Relaxed structures from a DFT study of S substituting for Al at the coincidence interface of NiAl(110) with Ta-terminated WC-type TaN(0001)

They can include metastable forms and reference structures, such as a clean host or a free molecule. Learned potentials proposed many of the starting structures, and made any amorphous part.

A slab (Al77N60Ni78STa80), relaxed in r2SCAN with the first 66 atoms held:
296
Lattice="-8.5906 8.0993 0 -5.7271 -12.149 0 0 0 34.22" pbc="T T F"
N -5.776 -12.077 13.678
N -7.926 -10.06 13.691
N -5.057 -9.253 13.666
N -7.192 -7.238 13.715
N -4.347 -6.405 13.658
N -9.377 -5.212 13.719
N -6.496 -4.389 13.7
N -3.619 -3.574 13.664
N -11.529 -3.186 13.681
N -8.662 -2.391 13.712
N -5.774 -1.571 13.706
N -2.891 -0.736 13.701
N -10.801 -0.348 13.687
N -7.946 0.446 13.712
N -5.075 1.257 13.721
N -10.095 2.502 13.665
N -7.24 3.281 13.685
N -4.354 4.089 13.689
N -9.35 5.323 13.689
N -6.504 6.116 13.692
Ta -6.258 -10.439 15.127
Ta -10.57 -6.49 15.116
Ta -4.807 -4.744 15.087
Ta -12.706 -4.4 15.136
Ta -1.972 -3.976 15.134
Ta -4.045 -1.955 15.143
Ta -12.017 -1.556 15.139
Ta -1.183 -1.141 15.142
Ta -11.3 1.288 15.13
Ta -8.502 2.066 15.136
Ta -8.389 -8.433 15.154
Ta -5.473 -7.631 15.151
Ta -7.681 -5.612 15.211
Ta -9.924 -3.611 15.167
Ta -6.971 -2.798 15.161
Ta -9.159 -0.771 15.153
Ta -6.274 0.002 15.209
Ta -3.388 0.92 15.209
Ta -5.632 2.887 15.154
Ta -7.689 4.861 15.161
Ni -6.776 -7.657 17.292
Ni -6.16 -3.87 17.343
Ni -3.618 -3.742 17.341
Ni -8.66 -3.427 17.311
Ni -9.226 4.608 17.335
Al -5 -9.488 17.447
Ni -9.249 -7.402 17.401
Al -4.876 -5.99 17.439
Ni -12.14 -3.371 17.392
Ni -11.786 0.283 17.415
Ni -0.622 0.339 17.368
Ni -8.971 0.642 17.386
Ni -6.026 4.74 17.429
Al -7.783 -9.829 17.483
Al -10.506 -5.218 17.467
Al -10.401 -1.681 17.462
Al -2.237 -1.731 17.526
Al -7.613 -1.33 17.498
Al -10.517 2.52 17.458
Al -7.501 2.811 17.491
Al -7.726 6.531 17.461
Al -5.051 -1.598 17.575
Ni -3.52 0.257 17.595
Ni -6.215 0.777 17.558
Al -4.656 2.576 17.6
Al -7.745 -5.571 17.841
Ta -6.258 -10.475 6.503
Ta -8.406 -8.45 6.508
Ta -5.543 -7.64 6.502
Ta -10.552 -6.427 6.508
Ta -7.691 -5.615 6.509
Ta -4.827 -4.804 6.502
Ta -12.7 -4.401 6.503
Ta -1.962 -3.995 6.5
Ta -9.836 -3.592 6.508
Ta -6.974 -2.78 6.509
Ta -4.111 -1.969 6.506
Ta -11.984 -1.567 6.502
Ta -1.247 -1.16 6.503
Ta -9.12 -0.757 6.507
Ta -6.257 0.054 6.511
Ta -3.395 0.864 6.509
Ta -11.268 1.269 6.5
Ta -8.404 2.077 6.505
Ta -5.541 2.887 6.509
Ta -7.688 4.913 6.504
N -5.781 -12.094 7.971
N -7.931 -10.069 7.976
N -5.066 -9.259 7.97
N -7.215 -7.234 7.976
N -4.35 -6.424 7.968
N -12.224 -6.021 7.973
N -9.361 -5.211 7.978
N -6.5 -4.399 7.976
N -3.634 -3.587 7.97
N -11.507 -3.186 7.973
N -8.645 -2.376 7.978
N -5.783 -1.565 7.979
N -2.918 -0.753 7.975
N -10.791 -0.351 7.971
N -7.928 0.458 7.977
N -5.066 1.268 7.98
N -10.076 2.485 7.969
N -7.212 3.293 7.975
N -4.35 4.103 7.978
N -9.36 5.32 7.97
Ta -6.262 -10.47 9.376
Ta -8.41 -8.447 9.384
Ta -5.546 -7.635 9.376
Ta -10.557 -6.424 9.383
Ta -7.695 -5.612 9.387
Ta -4.831 -4.8 9.374
Ta -12.704 -4.398 9.377
Ta -1.966 -3.99 9.373
Ta -9.841 -3.589 9.384
Ta -6.978 -2.778 9.386
Ta -4.114 -1.965 9.381
Ta -11.988 -1.563 9.375
Ta -1.25 -1.155 9.378
Ta -9.125 -0.754 9.383
Ta -6.262 0.056 9.389
Ta -3.398 0.868 9.387
Ta -11.272 1.273 9.372
Ta -8.409 2.08 9.379
Ta -5.546 2.889 9.386
Ta -7.693 4.916 9.378
N -5.781 -12.09 10.821
N -7.933 -10.067 10.83
N -5.067 -9.255 10.82
N -7.217 -7.228 10.834
N -4.351 -6.42 10.815
N -9.36 -5.211 10.836
N -6.505 -4.399 10.831
N -3.634 -3.581 10.818
N -11.509 -3.185 10.825
N -8.648 -2.376 10.834
N -5.784 -1.563 10.836
N -2.918 -0.748 10.831
N -10.793 -0.349 10.823
N -7.93 0.457 10.834
N -5.067 1.267 10.839
N -10.078 2.487 10.818
N -7.216 3.291 10.829
N -4.353 4.099 10.832
N -9.36 5.325 10.822
N -6.499 6.127 10.825
Ta -4.83 -4.795 12.249
Ta -6.259 -10.466 12.259
Ta -8.408 -8.447 12.274
Ta -5.544 -7.629 12.261
Ta -10.557 -6.43 12.267
Ta -7.694 -5.613 12.292
Ta -12.704 -4.401 12.261
Ta -1.963 -3.984 12.253
Ta -9.843 -3.593 12.277
Ta -6.981 -2.778 12.279
Ta -4.11 -1.957 12.27
Ta -11.988 -1.561 12.26
Ta -1.246 -1.15 12.267
Ta -9.127 -0.759 12.274
Ta -6.261 0.051 12.289
Ta -3.397 0.869 12.286
Ta -11.273 1.277 12.254
Ta -8.413 2.075 12.266
Ta -5.548 2.88 12.277
Ta -7.694 4.914 12.266
Ni -3.428 -5.671 19.429
Al -13.472 -3.559 19.447
Ni -11.997 -1.539 19.42
Ni -6.352 -9.672 19.488
Al -4.865 -7.681 19.479
Al -10.552 -7.57 19.538
Ni -11.962 -5.515 19.452
Al -4.847 -3.61 19.503
Al -2.02 -3.605 19.471
Al -10.525 -3.493 19.483
Al -7.639 -3.534 19.549
Ni -9.032 -1.504 19.503
Al -2.005 0.427 19.518
Al -10.501 0.48 19.459
Al -7.673 0.56 19.532
Ni -9.092 2.549 19.461
Al -7.684 4.608 19.471
Ni -9.185 6.549 19.466
Al -7.749 -7.633 19.552
Ni -9.206 -5.555 19.646
Ni -6.197 -5.628 19.61
Ni -3.501 -1.568 19.593
Ni -6.279 -1.499 19.619
Al -4.858 0.506 19.601
Ni -3.384 2.486 19.602
Ni -6.222 2.576 19.576
Al -4.839 -9.632 21.494
Ni -6.255 -7.589 21.527
Ni -9.141 -3.58 21.533
Ni -12.026 -3.543 21.473
Ni -3.399 -3.527 21.536
Al -10.566 -1.541 21.496
Ni -11.971 0.471 21.482
Ni -9.143 0.485 21.536
Ni -0.543 0.492 21.523
Al -10.563 2.52 21.504
Ni -9.142 4.544 21.501
Ni -6.289 4.521 21.539
Al -7.716 6.568 21.508
Al -7.688 -9.63 21.572
Ni -9.148 -7.587 21.577
Al -10.619 -5.574 21.571
Al -7.693 -5.582 21.565
Al -4.784 -5.59 21.559
Ni -6.247 -3.573 21.569
Al -7.714 -1.536 21.576
Al -4.849 -1.527 21.609
Al -1.964 -1.539 21.556
Ni -6.29 0.515 21.601
Ni -3.393 0.483 21.595
Al -7.728 2.528 21.552
Al -4.829 2.519 21.591
Al -4.818 -7.596 23.539
Al -13.424 -3.559 23.545
Al -10.589 -3.562 23.534
Ni -12 -1.526 23.546
Ni -6.238 -9.618 23.556
Al -7.683 -7.608 23.557
Ni -12.02 -5.599 23.566
Ni -9.147 -5.592 23.572
Ni -6.26 -5.57 23.571
Ni -3.378 -5.56 23.578
Al -7.717 -3.561 23.564
Al -4.824 -3.55 23.572
Al -1.949 -3.55 23.588
Ni -9.169 -1.55 23.555
Ni -6.297 -1.544 23.586
Ni -3.378 -1.521 23.608
Al -10.577 0.495 23.555
Al -7.735 0.486 23.582
Al -4.838 0.49 23.59
Al -1.95 0.497 23.586
Ni -9.158 2.511 23.597
Ni -6.29 2.499 23.583
Ni -3.391 2.522 23.589
Al -7.723 4.535 23.577
Al -4.858 4.531 23.577
Ni -9.12 6.575 23.603
Ni -9.108 -7.617 25.547
Al -7.68 -9.652 25.589
Al -4.833 -9.64 25.587
Ni -6.262 -7.611 25.556
Al -10.566 -5.593 25.581
Al -7.71 -5.583 25.581
Al -4.856 -5.578 25.569
Ni -11.989 -3.551 25.551
Ni -9.161 -3.562 25.555
Ni -6.283 -3.556 25.572
Ni -3.42 -3.544 25.584
Al -10.575 -1.519 25.58
Al -7.739 -1.528 25.587
Al -4.872 -1.529 25.582
Al -1.971 -1.543 25.642
Ni -0.518 0.447 25.604
Ni -12.011 0.501 25.572
Ni -9.154 0.536 25.603
Ni -6.292 0.487 25.57
Ni -3.409 0.478 25.588
Al -10.584 2.535 25.633
Al -7.688 2.526 25.599
Al -4.83 2.508 25.599
Ni -9.099 4.542 25.65
Ni -6.252 4.526 25.574
Al -7.661 6.55 25.601
Ni -6.265 -9.658 27.506
Ni -11.932 -5.579 27.503
Ni -9.128 -5.59 27.499
Ni -6.296 -5.591 27.494
Ni -3.52 -5.597 27.499
Ni -11.985 -1.53 27.503
Ni -9.159 -1.519 27.507
Ni -6.314 -1.523 27.5
Ni -3.514 -1.514 27.499
Ni -6.236 2.511 27.501
Ni -3.378 2.496 27.507
Ni -9.078 2.583 27.538
Ni -9.049 6.497 27.539
Al -4.801 4.527 27.642
Al -7.696 -7.624 27.678
Al -4.86 -7.632 27.694
Al -13.402 -3.557 27.675
Al -10.569 -3.565 27.688
Al -7.734 -3.553 27.681
Al -4.919 -3.553 27.722
Al -2.206 -3.555 27.728
Al -10.583 0.524 27.678
Al -7.717 0.493 27.681
Al -4.865 0.513 27.7
Al -1.964 0.455 27.678
S -8.672 4.537 28.502
